Relaxed crystal structures

Mn5FeO8 (I-4m2), relaxed in r2SCAN:
{"group": "I-4m2", "cell": {"a": 5.735, "c": 9.308}, "sites": [["Fe", "2a", 0, 0, 0], ["Mn", "2d", 0, 0.5, 0.75], ["Mn", "8i", 0.251, 0, 0.6225], ["O", "8i", 0.2692, 0, 0.8722], ["O", "8i", 0.2246, 0, 0.383]]}

Mn5GaO8 (I-4m2), relaxed in r2SCAN:
{"group": "I-4m2", "cell": {"a": 5.806, "c": 9.125}, "sites": [["Ga", "2a", 0, 0, 0], ["Mn", "2d", 0, 0.5, 0.75], ["Mn", "8i", 0.2446, 0, 0.622], ["O", "8i", 0.2665, 0, 0.8794], ["O", "8i", 0.2267, 0, 0.3805]]}

CuMn5O8 (I-4m2), relaxed in r2SCAN:
{"group": "I-4m2", "cell": {"a": 5.761, "c": 9.054}, "sites": [["Cu", "2a", 0, 0, 0], ["Mn", "2d", 0, 0.5, 0.75], ["Mn", "8i", 0.251, 0, 0.6249], ["O", "8i", 0.2767, 0, 0.8679], ["O", "8i", 0.2225, 0, 0.3839]]}

Li2Mn3O5 (C2/m), relaxed in r2SCAN:
{"group": "I2/m", "cell": {"a": 6.453, "b": 4.039, "c": 7.132, "beta": 93.88}, "sites": [["Mn", "2a", 0, 0, 0], ["Mn", "4i", 0.4054, 0, 0.8099], ["Li", "4i", 0.2111, 0, 0.38], ["O", "2b", 0, 0.5, 0], ["O", "4i", 0.3061, 0, 0.0955], ["O", "4i", 0.898, 0, 0.2798]]}

NaMn2O3 (Immm), relaxed in r2SCAN:
{"group": "Immm", "cell": {"a": 2.953, "b": 9.156, "c": 4.665}, "sites": [["Na", "2a", 0, 0, 0], ["Mn", "4g", 0, 0.3355, 0], ["O", "2c", 0.5, 0.5, 0], ["O", "4h", 0, 0.3084, 0.5]]}
